Relaxed structures from a DFT study of F on C's site at the C core of the basal 90° Shockley partial in SiC (P63mc)

They can include metastable forms and reference structures, such as a clean host or a free molecule. Learned potentials proposed many of the starting structures, and made any amorphous part.

The defect in the dipole's cell (C447FSi448, charge -1), relaxed in r2SCAN:
896
Lattice="19.5527 -20.1928 -1.5565 17.7566 20.1928 1.5522 0 0 12.3107" pbc="T T T"
Si 8.877 -2.558 -0.068
C 17.575 -17.964 -0.017
Si 19.368 -17.342 -0.013
C 19.454 -15.449 -0.013
Si 15.939 -14.792 -0.012
Si 21.244 -14.827 -0.015
C 15.969 -12.901 -0.012
C 21.283 -12.923 -0.016
Si 14.206 -12.268 -0.011
Si 19.513 -12.288 -0.014
Si 24.857 -12.321 -0.024
C 14.203 -10.394 -0.011
C 19.52 -10.396 -0.013
C 24.867 -10.406 -0.017
Si 12.427 -9.778 -0.011
Si 17.742 -9.762 -0.012
Si 23.086 -9.761 -0.014
Si 28.433 -9.77 -0.019
C 12.408 -7.903 -0.015
C 17.72 -7.87 -0.011
C 23.077 -7.849 -0.012
C 28.441 -7.837 -0.011
Si 8.882 -7.34 -0.024
Si 14.168 -7.268 -0.011
Si 19.49 -7.24 -0.011
Si 24.858 -7.203 -0.011
Si 30.233 -7.211 -0.019
C 8.882 -5.484 -0.04
C 14.125 -5.393 -0.009
C 19.438 -5.351 -0.01
C 24.83 -5.29 -0.006
C 30.258 -5.292 -0.022
Si 5.401 -4.818 -0.009
Si 10.639 -4.839 -0.025
Si 15.87 -4.738 -0.009
Si 21.202 -4.708 -0.012
Si 32.077 -4.692 -0.012
Si 26.619 -4.622 0.029
C 10.618 -2.964 -0.021
C 5.481 -2.932 0.002
C 15.773 -2.851 -0.003
C 21.091 -2.812 -0.015
C 32.158 -2.785 -0.018
Si 3.783 -2.243 0.016
Si 13.981 -2.232 -0.009
Si 19.269 -2.197 -0.01
Si 24.644 -2.118 0.009
Si 30.372 -2.109 -0.03
C 13.8 -0.354 0.035
C 19.068 -0.312 -0.008
C 36.004 -0.305 -0.007
C 26.565 -2.686 0.089
C 4.067 -0.355 0.061
Si 5.969 0.219 0.081
F 8.883 -0.765 0.153
Si 27.172 0.538 0.368
Si 25.083 0.535 1.4
C 8.974 2.058 1.437
C 20.227 -17.981 1.527
C 22.119 -15.469 1.524
C 16.806 -15.43 1.525
Si 23.922 -14.858 1.515
Si 18.585 -14.808 1.525
C 13.326 -12.877 1.528
C 18.623 -12.911 1.525
C 23.955 -12.945 1.517
Si 16.857 -12.278 1.526
Si 22.18 -12.3 1.522
C 11.549 -10.403 1.529
C 16.859 -10.395 1.526
C 22.191 -10.398 1.525
C 27.54 -10.416 1.519
Si 9.772 -9.799 1.529
Si 15.083 -9.768 1.527
Si 20.409 -9.763 1.526
Si 25.761 -9.762 1.522
C 9.761 -7.934 1.522
C 15.06 -7.886 1.526
C 20.392 -7.863 1.528
C 25.762 -7.837 1.527
Si 11.523 -7.304 1.526
Si 16.822 -7.251 1.528
Si 22.168 -7.228 1.527
Si 27.548 -7.194 1.532
C 6.238 -5.473 1.533
C 11.497 -5.436 1.526
C 16.772 -5.367 1.529
C 22.12 -5.333 1.528
C 27.556 -5.272 1.545
Si 8.007 -4.915 1.506
Si 13.236 -4.769 1.527
Si 18.526 -4.724 1.528
Si 23.893 -4.679 1.531
Si 29.383 -4.659 1.531
C 8.032 -3.078 1.462
C 2.877 -2.875 1.547
C 13.151 -2.88 1.534
C 18.416 -2.832 1.53
C 23.779 -2.784 1.533
C 29.453 -2.761 1.532
Si 11.378 -2.287 1.532
Si 16.611 -2.211 1.534
Si 21.942 -2.176 1.529
Si 33.112 -2.174 1.526
C 1.341 -0.32 1.545
C 21.702 -0.293 1.526
C 33.354 -0.281 1.498
Si 9.383 0.221 1.521
Si 19.902 0.328 1.534
Si 35.154 0.337 1.52
Si 29.924 0.395 1.523
C 3.354 2.187 1.544
C 14.398 2.183 1.545
C 19.734 2.221 1.536
C 24.915 2.387 1.549
Si 5.189 2.779 1.533
Si 10.78 2.753 1.502
Si 16.164 2.822 1.539
Si 21.475 2.865 1.536
Si 31.857 2.896 1.543
C 5.253 4.683 1.529
C 10.69 4.651 1.526
C 16.076 4.714 1.538
C 21.402 4.75 1.543
C 31.921 4.783 1.542
Si 7.064 5.284 1.499
Si 12.475 5.309 1.531
Si 17.844 5.355 1.539
Si 28.428 5.463 1.548
C 7.081 7.214 1.522
C 12.445 7.222 1.536
C 17.802 7.251 1.542
C 23.122 7.283 1.549
C 28.428 7.327 1.544
Si 10.655 7.843 1.532
Si 16.015 7.868 1.54
Si 21.344 7.886 1.545
C 10.658 9.765 1.538
C 16.007 9.764 1.543
C 21.328 9.763 1.544
C 26.644 9.782 1.543
Si 14.228 10.399 1.542
Si 19.557 10.394 1.544
Si 24.868 10.387 1.544
C 14.249 12.306 1.545
C 19.567 12.284 1.546
C 24.864 12.255 1.543
Si 16.037 12.927 1.546
Si 21.342 12.896 1.546
C 16.09 14.822 1.55
Si 6.346 -2.369 1.561
Si 27.661 -2.094 1.606
C 11.129 -0.4 1.559
C 16.411 -0.326 1.554
Si 3.156 0.296 1.557
Si 14.585 0.289 1.567
C 30.083 2.29 1.557
Si 26.665 2.993 1.6
C 26.668 4.849 1.573
Si 23.151 5.405 1.55
Si 26.653 7.921 1.55
C 21.381 14.776 1.55
Si 17.886 15.447 1.551
C 17.996 17.343 1.557
Si 16.25 17.993 1.552
C 28.155 -0.24 1.737
C 6.737 -0.536 1.792
C 8.236 -0.563 2.632
Si 8.789 -2.382 2.986
Si 24.686 -2.122 3.041
C 24.419 -0.238 2.997
C 30.817 -0.249 3.013
Si 22.563 0.359 3.044
Si 7.928 2.714 2.99
C 7.956 4.632 3.026
C 17.572 -17.964 3.063
Si 19.365 -17.343 3.065
C 19.452 -15.449 3.064
Si 15.95 -14.779 3.066
Si 21.243 -14.826 3.063
C 15.976 -12.894 3.066
C 21.283 -12.923 3.062
Si 14.208 -12.27 3.068
Si 19.512 -12.288 3.064
Si 24.856 -12.319 3.055
C 14.205 -10.397 3.067
C 19.52 -10.396 3.065
C 24.867 -10.405 3.061
Si 12.43 -9.783 3.066
Si 17.741 -9.764 3.066
Si 23.085 -9.761 3.064
Si 28.432 -9.768 3.062
C 12.412 -7.913 3.061
C 17.719 -7.872 3.067
C 23.077 -7.849 3.066
C 28.44 -7.836 3.072
Si 8.88 -7.345 3.065
Si 14.17 -7.273 3.063
Si 19.488 -7.241 3.066
Si 24.859 -7.205 3.066
Si 30.233 -7.211 3.074
C 8.874 -5.49 3.054
C 14.128 -5.397 3.063
C 19.435 -5.352 3.068
C 24.833 -5.293 3.067
C 30.26 -5.292 3.082
Si 5.396 -4.826 3.083
Si 10.611 -4.825 3.061
Si 15.871 -4.74 3.067
Si 21.2 -4.709 3.067
Si 32.084 -4.699 3.073
Si 26.622 -4.625 3.074
C 5.474 -2.949 3.099
C 10.563 -2.933 3.066
C 15.768 -2.848 3.07
C 21.085 -2.817 3.067
C 32.178 -2.804 3.077
C 26.574 -2.691 3.077
Si 3.767 -2.252 3.09
Si 13.974 -2.242 3.077
Si 19.267 -2.198 3.069
Si 30.41 -2.113 3.069
C 3.954 -0.355 3.109
C 13.706 -0.361 3.122
C 19.06 -0.314 3.068
C 35.99 -0.303 3.069
Si 0.493 0.32 3.084
Si 17.26 0.313 3.076
Si 32.56 0.361 3.05
C 6.061 2.124 3.067
C 11.672 2.123 3.08
C 17.084 2.207 3.075
C 22.362 2.246 3.077
C 32.709 2.256 3.075
C 27.529 2.379 3.147
Si 2.486 2.827 3.085
Si 13.466 2.783 3.08
Si 18.834 2.844 3.073
Si 24.076 2.93 3.099
Si 34.484 2.872 3.074
Si 29.278 3.002 3.092
C 13.383 4.682 3.075
C 18.749 4.731 3.077
C 24.036 4.802 3.1
C 29.302 4.854 3.083
Si 9.762 5.27 3.061
Si 15.163 5.334 3.077
Si 20.506 5.374 3.081
Si 25.786 5.448 3.107
Si 31.071 5.441 3.081
C 9.759 7.201 3.071
C 15.125 7.238 3.079
C 20.466 7.262 3.083
C 25.773 7.314 3.093
Si 7.979 7.852 3.065
Si 13.334 7.856 3.078
Si 18.685 7.877 3.081
Si 23.996 7.905 3.087
Si 29.311 7.926 3.083
C 13.332 9.764 3.08
C 18.672 9.764 3.082
C 23.983 9.771 3.083
Si 11.552 10.413 3.078
Si 16.898 10.397 3.082
Si 22.208 10.387 3.084
C 11.566 12.339 3.083
C 16.915 12.295 3.085
C 22.209 12.264 3.085
Si 13.363 12.948 3.083
Si 18.695 12.916 3.086
Si 23.981 12.858 3.083
C 13.407 14.849 3.084
C 18.746 14.805 3.089
Si 20.531 15.424 3.09
Si 15.216 15.465 3.087
C 15.32 17.364 3.087
Si 18.903 17.977 3.095
Si 5.747 0.234 3.158
Si 11.84 0.225 3.168
Si 27.877 0.565 3.442
Si 8.287 0.207 4.379
Si 29.969 0.542 4.471
C 8.784 2.076 4.513
C 20.225 -17.98 4.604
Si 22.034 -17.363 4.608
C 22.118 -15.467 4.601
C 16.804 -15.433 4.604
Si 23.921 -14.855 4.597
Si 18.585 -14.81 4.605
C 13.324 -12.885 4.607
C 18.623 -12.913 4.604
C 23.954 -12.942 4.596
Si 16.857 -12.278 4.606
Si 22.18 -12.299 4.601
C 11.551 -10.404 4.606
C 16.859 -10.394 4.606
C 22.191 -10.397 4.602
C 27.538 -10.417 4.598
Si 9.773 -9.804 4.607
Si 15.083 -9.767 4.606
Si 20.41 -9.762 4.604
Si 25.761 -9.761 4.601
C 9.764 -7.943 4.601
C 15.059 -7.884 4.605
C 20.393 -7.861 4.605
C 25.76 -7.835 4.606
Si 11.525 -7.314 4.598
Si 16.822 -7.251 4.605
Si 22.17 -7.226 4.605
Si 27.543 -7.184 4.611
C 6.248 -5.47 4.612
C 11.503 -5.452 4.59
C 16.77 -5.368 4.606
C 22.127 -5.328 4.605
C 27.534 -5.248 4.624
Si 8.011 -4.872 4.592
Si 13.244 -4.789 4.605
Si 18.525 -4.725 4.606
Si 23.905 -4.672 4.604
Si 29.337 -4.608 4.608
C 8.038 -3.015 4.556
C 2.87 -2.872 4.626
C 13.179 -2.911 4.608
C 18.414 -2.833 4.607
C 23.814 -2.769 4.596
C 29.336 -2.633 4.604
Si 11.41 -2.359 4.633
Si 6.353 -2.304 4.639
Si 16.612 -2.214 4.61
Si 21.955 -2.174 4.598
Si 33.123 -2.175 4.608
C 1.332 -0.319 4.631
C 16.417 -0.328 4.611
C 21.707 -0.294 4.574
C 33.355 -0.282 4.605
Si 14.602 0.29 4.625
Si 19.908 0.328 4.593
Si 35.153 0.337 4.614
Si 25.124 0.386 4.597
C 3.357 2.187 4.628
C 14.411 2.183 4.611
C 19.732 2.221 4.61
C 24.963 2.285 4.631
C 30.141 2.392 4.62
Si 10.688 2.68 4.598
Si 5.194 2.784 4.626
Si 16.173 2.825 4.612
Si 21.47 2.865 4.613
Si 31.892 2.939 4.616
C 10.656 4.616 4.605
C 5.253 4.687 4.611
C 16.08 4.715 4.614
C 21.4 4.751 4.619
C 26.666 4.836 4.649
C 31.941 4.812 4.618
Si 7.063 5.288 4.589
Si 12.456 5.292 4.611
Si 17.846 5.356 4.616
Si 23.145 5.417 4.627
Si 28.428 5.452 4.631
C 7.081 7.217 4.601
C 12.438 7.214 4.614
C 17.803 7.252 4.619
C 23.118 7.291 4.626
C 28.428 7.32 4.625
Si 10.653 7.848 4.611
Si 16.016 7.869 4.617
Si 21.342 7.889 4.623
Si 26.654 7.919 4.629
C 10.657 9.768 4.616
C 16.007 9.764 4.619
C 21.326 9.765 4.623
C 26.645 9.778 4.622
Si 14.229 10.402 4.619
Si 19.555 10.394 4.622
Si 24.868 10.384 4.623
C 14.248 12.309 4.621
C 19.566 12.283 4.625
C 24.863 12.251 4.621
Si 16.036 12.928 4.623
Si 21.34 12.894 4.626
C 16.088 14.823 4.626
C 21.377 14.773 4.629
Si 17.884 15.449 4.628
C 17.992 17.346 4.632
Si 16.244 17.994 4.628
Si 27.381 -2.066 4.672
C 6.538 -0.405 4.715
Si 3.144 0.296 4.657
Si 26.672 2.975 4.674
C 11.03 -0.528 4.808
C 26.898 -0.233 4.798
C 9.496 -0.554 5.509
Si 8.966 -2.379 6.028
C 17.576 -17.965 6.14
Si 19.369 -17.344 6.145
C 19.454 -15.45 6.143
Si 15.94 -14.792 6.143
Si 21.245 -14.827 6.143
C 15.97 -12.902 6.143
C 21.284 -12.924 6.141
Si 14.206 -12.269 6.144
Si 19.513 -12.289 6.142
Si 24.857 -12.32 6.136
C 14.204 -10.396 6.144
C 19.52 -10.396 6.143
C 24.867 -10.405 6.14
Si 12.428 -9.781 6.146
Si 17.742 -9.763 6.144
Si 23.085 -9.761 6.141
Si 28.433 -9.769 6.138
C 12.409 -7.908 6.144
C 17.72 -7.871 6.144
C 23.076 -7.849 6.144
C 28.441 -7.837 6.145
Si 8.88 -7.343 6.138
Si 14.168 -7.273 6.146
Si 19.489 -7.241 6.144
Si 24.858 -7.203 6.145
Si 30.232 -7.211 6.137
C 8.884 -5.496 6.121
C 14.127 -5.398 6.148
C 19.438 -5.351 6.144
C 24.83 -5.29 6.15
C 30.258 -5.292 6.133
Si 10.639 -4.875 6.149
Si 5.397 -4.817 6.147
Si 15.872 -4.743 6.147
Si 21.203 -4.708 6.143
Si 32.078 -4.692 6.143
C 5.463 -2.941 6.149
C 15.776 -2.853 6.15
C 21.092 -2.813 6.139
C 32.159 -2.785 6.138
Si 19.272 -2.198 6.142
Si 30.372 -2.109 6.125
C 19.078 -0.312 6.139
C 24.24 -0.263 6.101
C 35.999 -0.305 6.147
C 30.639 -0.216 6.078
Si 17.268 0.313 6.147
Si 22.497 0.349 6.125
Si 32.493 0.372 6.123
C 11.703 2.124 6.126
C 17.085 2.206 6.15
C 22.353 2.245 6.148
Si 7.948 2.723 6.1
Si 13.478 2.794 6.142
C 7.957 4.645 6.125
C 13.39 4.69 6.148
Si 9.763 5.278 6.143
C 9.761 7.207 6.148
Si 7.979 7.853 6.146
Si 26.619 -4.622 6.184
C 10.651 -3.048 6.153
C 26.565 -2.687 6.244
Si 3.767 -2.241 6.169
Si 13.987 -2.247 6.156
Si 24.645 -2.118 6.165
C 13.798 -0.36 6.163
C 3.985 -0.347 6.206
Si 11.994 0.228 6.208
Si 0.487 0.321 6.165
C 6.081 2.146 6.175
C 32.697 2.258 6.154
C 27.517 2.355 6.226
Si 18.836 2.842 6.151
Si 24.07 2.934 6.153
Si 29.27 2.95 6.175
Si 34.481 2.868 6.156
C 18.75 4.73 6.155
C 24.033 4.804 6.158
C 29.295 4.823 6.169
Si 15.167 5.338 6.151
Si 20.507 5.373 6.159
Si 25.786 5.445 6.181
Si 31.065 5.429 6.159
C 15.128 7.241 6.155
C 20.467 7.262 6.161
C 25.772 7.312 6.17
Si 13.337 7.857 6.152
Si 18.686 7.877 6.159
Si 23.996 7.904 6.166
Si 29.312 7.927 6.161
C 13.334 9.764 6.155
C 18.672 9.764 6.161
C 23.983 9.769 6.163
Si 11.554 10.409 6.157
Si 16.897 10.398 6.16
Si 22.21 10.388 6.162
C 11.572 12.328 6.161
C 16.914 12.296 6.162
C 22.212 12.266 6.163
Si 13.366 12.945 6.163
Si 18.694 12.916 6.164
Si 23.987 12.862 6.163
C 13.413 14.845 6.167
C 18.743 14.805 6.167
Si 20.528 15.426 6.17
Si 15.219 15.464 6.166
C 15.327 17.363 6.169
Si 18.897 17.978 6.175
Si 5.829 0.251 6.262
Si 27.172 0.538 6.524
Si 9.404 0.221 7.306
Si 8.027 -4.836 7.644
C 8.077 -2.991 7.589
Si 25.083 0.535 7.557
C 8.996 2.114 7.554
C 20.228 -17.982 7.687
C 22.12 -15.47 7.683
C 16.806 -15.431 7.681
Si 23.924 -14.861 7.677
Si 18.585 -14.808 7.681
C 13.326 -12.878 7.684
C 18.623 -12.912 7.681
C 23.955 -12.946 7.676
Si 16.857 -12.278 7.681
Si 22.181 -12.3 7.679
C 11.549 -10.403 7.686
C 16.859 -10.395 7.682
C 22.192 -10.398 7.68
C 27.54 -10.417 7.677
Si 9.772 -9.799 7.686
Si 15.083 -9.769 7.684
Si 20.409 -9.763 7.682
Si 25.762 -9.763 7.679
C 9.762 -7.936 7.68
C 15.061 -7.887 7.683
C 20.392 -7.863 7.683
C 25.762 -7.838 7.683
Si 11.525 -7.308 7.691
Si 16.823 -7.252 7.683
Si 22.168 -7.229 7.683
Si 27.548 -7.194 7.688
C 6.254 -5.452 7.682
C 11.502 -5.451 7.697
C 16.773 -5.369 7.684
C 22.12 -5.334 7.684
C 27.556 -5.272 7.7
Si 13.235 -4.772 7.689
Si 18.528 -4.725 7.683
Si 23.893 -4.679 7.686
Si 29.383 -4.659 7.687
C 2.873 -2.875 7.703
C 13.165 -2.887 7.693
C 18.422 -2.833 7.682
C 23.779 -2.784 7.688
C 29.453 -2.761 7.687
Si 6.36 -2.355 7.68
Si 11.386 -2.294 7.694
Si 16.62 -2.213 7.688
Si 21.942 -2.177 7.684
Si 33.112 -2.174 7.682
C 11.159 -0.408 7.728
C 1.323 -0.319 7.706
C 16.438 -0.327 7.684
C 21.702 -0.294 7.681
C 33.354 -0.281 7.655
Si 3.131 0.298 7.723
Si 14.628 0.289 7.699
Si 19.902 0.327 7.688
Si 35.156 0.336 7.679
Si 29.925 0.395 7.678
C 3.346 2.19 7.704
C 14.408 2.184 7.683
C 19.733 2.22 7.691
C 30.083 2.29 7.713
C 24.915 2.387 7.705
Si 5.183 2.788 7.701
Si 10.777 2.764 7.662
Si 16.168 2.825 7.688
Si 21.475 2.864 7.692
Si 31.858 2.896 7.698
C 5.249 4.692 7.691
C 10.7 4.667 7.677
C 16.08 4.717 7.691
C 21.402 4.749 7.699
C 26.668 4.849 7.729
C 31.921 4.783 7.698
Si 7.063 5.287 7.673
Si 12.478 5.317 7.689
Si 17.846 5.356 7.694
Si 23.151 5.404 7.706
Si 28.428 5.462 7.704
C 7.081 7.217 7.684
C 12.449 7.228 7.692
C 17.803 7.252 7.697
C 23.122 7.283 7.705
C 28.428 7.327 7.7
Si 10.657 7.846 7.691
Si 16.016 7.87 7.696
Si 21.344 7.887 7.701
Si 26.653 7.92 7.707
C 10.658 9.767 7.695
C 16.007 9.764 7.698
C 21.328 9.764 7.701
C 26.644 9.779 7.701
Si 14.229 10.399 7.697
Si 19.557 10.394 7.7
Si 24.867 10.386 7.701
C 14.248 12.307 7.701
C 19.567 12.284 7.702
C 24.864 12.251 7.7
Si 16.036 12.927 7.702
Si 21.342 12.896 7.703
C 16.089 14.822 7.705
C 21.378 14.774 7.705
Si 17.884 15.448 7.707
C 17.993 17.344 7.713
Si 16.247 17.993 7.708
Si 27.661 -2.094 7.761
C 6.612 -0.499 7.805
Si 26.665 2.993 7.756
C 28.156 -0.24 7.892
C 8.08 -0.445 8.382
Si 7.97 2.653 9.143
C 17.571 -17.964 9.22
Si 19.365 -17.342 9.223
C 19.451 -15.448 9.221
Si 15.95 -14.778 9.221
Si 21.242 -14.826 9.219
C 15.976 -12.893 9.222
C 21.282 -12.923 9.218
Si 14.208 -12.27 9.224
Si 19.512 -12.288 9.22
Si 24.86 -12.325 9.212
C 14.205 -10.397 9.224
C 19.52 -10.396 9.221
C 24.869 -10.408 9.217
Si 12.43 -9.782 9.224
Si 17.741 -9.764 9.222
Si 23.087 -9.762 9.219
Si 28.433 -9.769 9.218
C 12.415 -7.913 9.224
C 17.719 -7.872 9.223
C 23.077 -7.85 9.221
C 28.441 -7.837 9.227
Si 8.879 -7.324 9.211
Si 14.17 -7.27 9.222
Si 19.489 -7.241 9.222
Si 24.859 -7.205 9.221
Si 30.233 -7.211 9.229
C 8.872 -5.466 9.196
C 14.131 -5.397 9.221
C 19.436 -5.353 9.223
C 24.833 -5.293 9.222
C 30.26 -5.292 9.238
Si 5.401 -4.817 9.226
Si 10.605 -4.784 9.215
Si 15.874 -4.739 9.223
Si 21.2 -4.71 9.223
Si 32.084 -4.699 9.229
Si 26.622 -4.625 9.229
C 5.484 -2.945 9.234
C 10.563 -2.908 9.219
C 15.781 -2.852 9.225
C 21.085 -2.817 9.222
C 32.178 -2.804 9.233
C 26.573 -2.691 9.232
Si 3.776 -2.247 9.239
Si 8.82 -2.166 9.173
Si 13.991 -2.231 9.231
Si 19.267 -2.199 9.225
Si 24.685 -2.122 9.197
Si 30.41 -2.113 9.224
C 13.803 -0.353 9.218
C 19.059 -0.315 9.222
C 35.991 -0.303 9.231
C 24.416 -0.238 9.153
C 30.817 -0.249 9.169
Si 0.495 0.319 9.249
Si 17.258 0.311 9.23
Si 22.56 0.359 9.201
Si 32.56 0.361 9.206
C 6.074 2.119 9.215
C 11.707 2.136 9.205
C 17.081 2.205 9.228
C 22.36 2.246 9.233
C 32.709 2.256 9.231
Si 2.488 2.825 9.246
Si 13.473 2.79 9.226
Si 18.832 2.843 9.229
Si 34.484 2.872 9.23
Si 29.278 3.002 9.247
C 7.967 4.607 9.188
C 13.395 4.69 9.226
C 18.748 4.731 9.232
C 29.302 4.854 9.238
Si 9.768 5.259 9.219
Si 15.167 5.338 9.232
Si 20.505 5.373 9.236
Si 31.071 5.441 9.237
C 9.761 7.198 9.227
C 15.129 7.242 9.234
C 20.467 7.262 9.238
C 25.772 7.313 9.249
Si 7.982 7.849 9.225
Si 13.337 7.857 9.234
Si 18.686 7.877 9.236
Si 23.996 7.906 9.244
Si 29.311 7.926 9.24
C 13.333 9.765 9.237
C 18.672 9.764 9.238
C 23.984 9.771 9.24
Si 11.553 10.413 9.235
Si 16.898 10.398 9.237
Si 22.211 10.392 9.239
C 11.566 12.339 9.239
C 16.915 12.296 9.24
C 22.215 12.271 9.24
Si 13.363 12.948 9.239
Si 18.695 12.916 9.241
Si 23.99 12.876 9.237
C 13.407 14.849 9.24
C 18.745 14.805 9.245
Si 20.53 15.425 9.246
Si 15.217 15.465 9.243
C 15.321 17.364 9.245
C 3.955 -0.353 9.261
Si 5.77 0.229 9.284
Si 11.948 0.235 9.286
C 27.529 2.379 9.302
Si 24.075 2.93 9.255
C 24.035 4.802 9.256
Si 25.786 5.447 9.263
Si 18.899 17.978 9.253
Si 27.876 0.565 9.597
Si 8.469 0.011 10.192
Si 29.968 0.542 10.627
Si 23.924 -14.861 10.747
C 23.954 -12.947 10.75
C 9.763 -7.932 10.75
C 11.499 -5.429 10.745
Si 8.003 -4.866 10.723
C 8.032 -3.004 10.71
Si 11.405 -2.23 10.743
C 21.702 -0.294 10.731
C 8.85 1.985 10.666
Si 10.707 2.63 10.733
Si 7.076 5.264 10.741
C 20.228 -17.98 10.759
C 22.119 -15.468 10.756
C 16.803 -15.432 10.76
Si 18.583 -14.809 10.76
C 13.323 -12.884 10.763
C 18.622 -12.912 10.759
Si 16.856 -12.277 10.761
Si 22.18 -12.301 10.755
C 11.549 -10.402 10.762
C 16.858 -10.394 10.762
C 22.192 -10.399 10.758
C 27.54 -10.42 10.753
Si 9.773 -9.797 10.76
Si 15.083 -9.766 10.761
Si 20.41 -9.762 10.759
Si 25.762 -9.763 10.756
C 15.06 -7.883 10.762
C 20.393 -7.861 10.761
C 25.761 -7.836 10.761
Si 11.523 -7.297 10.752
Si 16.822 -7.25 10.762
Si 22.171 -7.226 10.76
Si 27.544 -7.185 10.766
C 6.243 -5.468 10.762
C 16.771 -5.368 10.763
C 22.127 -5.328 10.761
C 27.534 -5.248 10.779
Si 13.243 -4.765 10.756
Si 18.526 -4.724 10.762
Si 23.904 -4.672 10.76
Si 29.337 -4.608 10.763
C 2.883 -2.87 10.782
C 13.173 -2.899 10.762
C 18.416 -2.833 10.764
C 23.813 -2.768 10.751
C 29.335 -2.633 10.759
Si 6.353 -2.301 10.768
Si 16.613 -2.213 10.767
Si 21.953 -2.174 10.754
Si 33.123 -2.175 10.764
Si 27.381 -2.066 10.827
C 6.636 -0.434 10.793
C 11.297 -0.433 10.8
C 1.352 -0.32 10.796
C 16.421 -0.328 10.772
C 33.355 -0.282 10.761
Si 3.18 0.291 10.816
Si 14.6 0.284 10.777
Si 19.9 0.327 10.752
Si 35.154 0.337 10.772
Si 25.123 0.386 10.753
C 3.369 2.182 10.787
C 14.409 2.183 10.767
C 19.728 2.22 10.767
C 24.962 2.285 10.786
C 30.141 2.393 10.776
Si 5.213 2.763 10.773
Si 16.168 2.822 10.768
Si 21.468 2.865 10.769
Si 31.891 2.939 10.772
Si 26.671 2.975 10.83
C 10.668 4.599 10.755
C 5.261 4.673 10.769
C 16.081 4.715 10.77
C 21.399 4.751 10.775
C 26.666 4.836 10.805
C 31.941 4.812 10.773
Si 12.459 5.285 10.763
Si 17.846 5.355 10.772
Si 23.144 5.417 10.782
Si 28.428 5.452 10.787
C 7.085 7.203 10.759
C 12.44 7.211 10.769
C 17.804 7.251 10.775
C 23.117 7.291 10.781
C 28.428 7.321 10.78
Si 10.655 7.843 10.765
Si 16.018 7.87 10.773
Si 21.341 7.89 10.778
Si 26.653 7.92 10.785
C 10.658 9.766 10.772
C 16.008 9.765 10.775
C 21.327 9.766 10.777
C 26.644 9.78 10.778
Si 14.229 10.401 10.775
Si 19.556 10.396 10.777
Si 24.869 10.39 10.777
C 14.248 12.309 10.777
C 19.567 12.285 10.779
C 24.865 12.258 10.775
Si 16.037 12.928 10.779
Si 21.342 12.897 10.779
C 16.089 14.823 10.782
C 21.38 14.776 10.782
Si 17.885 15.449 10.784
C 17.994 17.347 10.791
Si 16.246 17.994 10.786
C 26.897 -0.233 10.953
C 30.638 -0.216 12.233
Si 7.976 2.654 12.218
C 24.239 -0.263 12.256
Si 11.97 0.246 12.285
Si 0.495 0.321 12.319
Si 17.251 0.311 12.313
Si 22.495 0.35 12.281
Si 32.492 0.372 12.278
C 6.112 2.115 12.33
C 11.712 2.139 12.294
C 17.078 2.205 12.311
C 22.352 2.245 12.304
C 32.696 2.258 12.309
Si 2.487 2.828 12.317
Si 13.478 2.793 12.3
Si 18.831 2.84 12.309
Si 24.07 2.934 12.308
Si 34.479 2.869 12.311
Si 29.27 2.95 12.33
C 7.973 4.602 12.278
C 13.394 4.69 12.304
C 18.748 4.729 12.312
C 24.032 4.803 12.314
C 29.295 4.823 12.324
Si 9.769 5.258 12.285
Si 15.167 5.338 12.306
Si 20.505 5.372 12.314
Si 25.786 5.446 12.337
Si 31.064 5.43 12.315
C 9.762 7.196 12.302
C 15.129 7.241 12.31
C 20.466 7.261 12.316
C 25.772 7.313 12.325
Si 7.982 7.848 12.298
Si 13.336 7.853 12.306
Si 18.685 7.877 12.314
Si 23.996 7.906 12.32
Si 29.311 7.928 12.317
C 13.334 9.761 12.311
C 18.672 9.764 12.316
C 23.984 9.772 12.317
Si 11.555 10.408 12.311
Si 16.898 10.398 12.315
Si 22.21 10.389 12.317
C 11.572 12.327 12.316
C 16.915 12.296 12.318
C 22.212 12.266 12.318
Si 13.366 12.945 12.318
Si 18.696 12.917 12.318
Si 23.985 12.865 12.315
C 13.413 14.845 12.322
C 18.747 14.806 12.322
Si 20.533 15.428 12.323
Si 15.22 15.464 12.322
C 15.328 17.362 12.325
Si 18.907 17.978 12.332
C 27.517 2.355 12.381
